Relaxed surfaces of TiHf2O6 (P21/c)

Miller indices refer to the conventional cell with roughly a = 5.0 Å, b = 15.3 Å, c = 5.2 Å, beta = 99.4°. A slab's termination, or an adsorbate's site, needn't be the most stable one. Unless it was free, the lattice is the bulk crystal's, which may come from another functional.

A (131) slab (32 Hf, 96 O and 16 Ti atoms), relaxed in r2SCAN:
144
Lattice="7.7829 0 0 3.3074 18.139 0 0 0 26.0134" pbc="T T F"
O 3.337 7.435 7.539
O 4.456 10.019 7.663
O 8.057 15.698 7.662
O 7.875 6.528 7.849
O 6.899 13.082 7.879
O 8.209 3.663 7.994
O 3.988 12.79 7.99
O 4.199 0.425 8.149
O 7.449 0.782 8.091
O 9.093 9.871 8.082
O 5.377 3.667 8.409
O 4.99 15.734 8.376
Ti 7.115 4.993 8.504
Hf 1.62 7.76 8.469
Hf 4.808 8.307 8.613
Hf 3.015 11.016 8.567
O 9.182 12.435 8.68
Ti 5.277 13.689 8.728
Ti 8.481 14.292 8.683
Hf 7.48 11.229 8.783
Hf 6.735 16.803 8.786
Hf 5.633 1.561 8.873
Hf 1.095 2.036 9.054
Ti 3.867 4.819 9.135
O 5.306 6.136 9.12
Hf 3.296 16.991 9.114
O 6.581 9.395 9.196
O 2.813 3.209 9.358
O 5.049 18.135 9.433
O 10.018 15.216 9.464
O 2.394 6.001 9.582
O 3.24 8.918 9.68
O 5.852 12.078 9.818
O 7.104 14.802 9.833
O 9.469 17.946 10.001
O 7.288 2.479 10.128
O 7.482 5.254 10.317
O 8.567 7.941 10.375
O 4.448 13.937 10.543
O 3.228 11.28 10.609
O 4.633 1.762 10.736
O 8.13 10.879 10.74
O 7.015 17.087 10.833
O 4.243 4.594 10.899
O 5.366 7.938 10.976
O 3.776 16.635 11.063
O 1.738 1.759 11.238
Hf 7.104 9.049 11.246
Ti 3.319 2.882 11.324
Hf 5.798 5.935 11.346
O 8.993 13.617 11.344
Hf 1.398 6.217 11.427
Ti 5.012 12.266 11.458
Hf 2.923 14.768 11.552
Hf 3.724 9.279 11.651
Ti 9.438 11.841 11.72
Hf 5.296 17.846 11.713
O 5.438 10.424 11.775
Hf 5.368 0 11.869
Ti 7.733 2.994 11.878
O 1.567 4.165 11.939
Hf 7.288 15.025 11.902
O 2.86 7.442 12.104
O 9.041 16.111 12.241
O 6.856 1.297 12.329
O 7.408 6.904 12.383
O 6.319 13.228 12.359
O 6.423 4.114 12.463
O 2.155 10.124 12.625
O 3.361 12.804 12.619
O 5.8 16.051 12.799
O 3.636 0.607 12.886
O 3.758 3.317 13.127
O 4.901 6.011 13.214
O 7.34 9.259 13.394
O 8.546 11.938 13.389
O 3.293 15.159 13.63
O 4.278 17.948 13.551
O 0.538 2.626 13.684
O 4.382 8.834 13.654
O 1.66 5.951 13.772
O 7.841 14.621 13.909
Ti 7.443 0.93 14.136
Hf 2.026 3.923 14.145
Hf 3.413 7.037 14.112
O 9.134 17.897 14.075
O 5.263 11.639 14.238
Hf 5.405 4.216 14.3
Ti 9.046 10.221 14.293
Hf 6.977 12.783 14.362
Hf 7.778 7.295 14.461
Ti 5.689 9.796 14.555
Hf 9.303 15.845 14.586
Ti 4.075 1.042 14.69
O 1.708 8.445 14.669
Hf 4.903 16.127 14.667
O 5.656 2.165 14.776
Hf 3.597 13.013 14.767
O 6.925 5.427 14.951
O 5.335 14.124 15.037
O 6.458 17.468 15.115
O 3.686 4.976 15.18
O 2.761 2.161 15.277
O 2.571 11.183 15.273
O 7.473 10.782 15.404
O 6.253 8.125 15.471
O 9.917 14.121 15.639
O 3.219 16.808 15.696
O 7.889 1.444 15.885
O 1.232 4.117 16.012
O 3.597 7.26 16.18
O 4.849 9.984 16.195
O 7.461 13.144 16.334
O 8.307 16.061 16.432
O 8.466 6.846 16.549
O 5.652 3.927 16.58
O 4.581 0.714 16.656
O 4.12 12.667 16.817
Hf 7.405 5.071 16.899
O 5.395 15.926 16.893
Ti 6.834 17.243 16.878
Hf 6.298 1.887 16.96
Hf 1.76 2.362 17.141
Hf 3.966 5.259 17.227
Hf 3.221 10.833 17.23
Ti 2.22 7.771 17.33
Ti 5.424 8.373 17.286
O 9.302 9.627 17.333
Hf 7.686 11.046 17.447
Hf 5.893 13.755 17.4
Hf 9.081 14.302 17.544
Ti 3.586 17.069 17.509
O 2.017 0.256 17.605
O 5.711 6.329 17.638
O 7.728 3.141 17.922
O 3.195 3.498 17.865
O 9.391 12.191 17.932
O 6.968 0.26 18.019
O 6.713 9.272 18.023
O 3.802 8.98 18.134
O 10.609 15.535 18.164
O 2.644 6.365 18.351
O 6.245 12.044 18.35
O 7.364 14.628 18.474

A (011) slab (24 Hf, 72 O and 12 Ti atoms), relaxed in r2SCAN:
108
Lattice="5.0524 0 0 -0.6422 15.8246 0 0 0 30.8906" pbc="T T F"
O 3.083 1.626 7.284
O 3.434 4.457 7.907
Hf 2.07 3.153 7.96
O -0.07 15.135 8.061
Hf 4.385 0.758 8.557
O 0.793 5.158 8.71
O 1.979 12.944 8.765
O 0.35 2.499 8.984
O -0.418 10.701 9.389
Ti 0.982 14.301 9.359
O 2.303 15.66 9.561
Hf 4.238 4.345 9.749
O 2.79 2.784 9.784
Ti 1.142 6.616 9.774
O -0.248 7.91 9.818
Hf 3.357 12.032 9.988
O 2.85 5.798 10.224
O 0.242 0.397 10.51
O 2.092 8.177 10.487
O -0.524 13.635 10.467
Hf 0.515 9.675 10.836
Hf 1.38 2.002 11.146
O 2.135 10.927 11.072
O 0.193 5.896 11.191
O 1.866 13.919 11.238
Ti 3.554 7.327 11.281
Ti 3.202 15.297 11.403
O -0.09 3.378 11.541
O 4.564 11.46 11.878
O 3.012 0.985 12
O 4.084 8.93 12.084
O 2.332 3.476 12.399
Hf 0.445 13.191 12.539
O 2.815 6.387 12.805
Hf 1.192 5.073 12.872
O 3.89 14.456 12.918
O 0.457 1.303 13.005
O 1.473 9.368 12.998
Hf 3.132 10.614 13.097
Hf 3.917 2.549 13.353
O 2.006 12.247 13.488
O 0.186 6.884 13.784
O 1.279 14.693 13.93
O 4.715 4.336 14.076
Ti 0.719 8.565 14.441
O 4.437 12.357 14.353
Ti 1.066 0.38 14.537
O 2.547 1.651 14.575
O 4.202 9.797 14.697
O 2.071 4.817 14.767
Hf 3.616 6.199 14.846
Hf 2.957 13.702 14.805
O 2.24 7.653 15.251
O 4.894 2.156 15.422
O 3.927 15.447 15.469
O 1.528 9.95 15.64
Hf 0.152 11.404 16.045
Hf 0.811 3.901 16.085
O 1.697 12.786 16.123
O 4.619 7.806 16.193
O 1.863 0.128 16.316
Ti 3.344 1.399 16.354
Ti 3.049 9.039 16.449
O 4.383 5.246 16.538
O 4.106 13.268 16.815
O 2.49 2.91 16.96
O 3.583 10.72 17.107
O 1.762 5.356 17.402
Hf -0.148 15.054 17.537
Hf 0.636 6.989 17.794
O 3.954 0.475 17.885
O 2.295 8.235 17.893
O -0.122 3.147 17.972
Hf 2.576 12.53 18.019
O 0.953 11.216 18.086
Hf 3.323 4.412 18.351
O 1.436 14.127 18.492
O -0.316 8.673 18.806
O 1.398 0.793 18.89
O 4.256 6.143 19.012
O 3.858 14.225 19.35
Ti 0.566 2.306 19.488
Ti 0.215 10.276 19.609
O 1.902 3.684 19.653
O 3.575 11.707 19.699
Hf 2.389 15.601 19.744
O 1.633 6.677 19.819
Hf 3.253 7.928 20.055
O 4.169 1.381 20.38
O 4.292 3.968 20.424
O 1.676 9.426 20.403
O 0.918 11.805 20.666
Hf 0.411 5.572 20.902
O 4.016 9.693 21.073
Ti 2.626 10.988 21.117
Hf -0.47 13.258 21.142
O 0.979 14.819 21.106
O 1.466 1.943 21.33
Ti 2.787 3.303 21.532
O 4.186 6.902 21.502
O 3.418 15.104 21.907
O 1.789 4.66 22.126
O 2.975 12.445 22.181
Hf 0.026 1.021 22.334
O 3.838 2.468 22.83
Hf 1.698 14.45 22.931
O 0.335 13.146 22.984
O 1.327 0.152 23.607
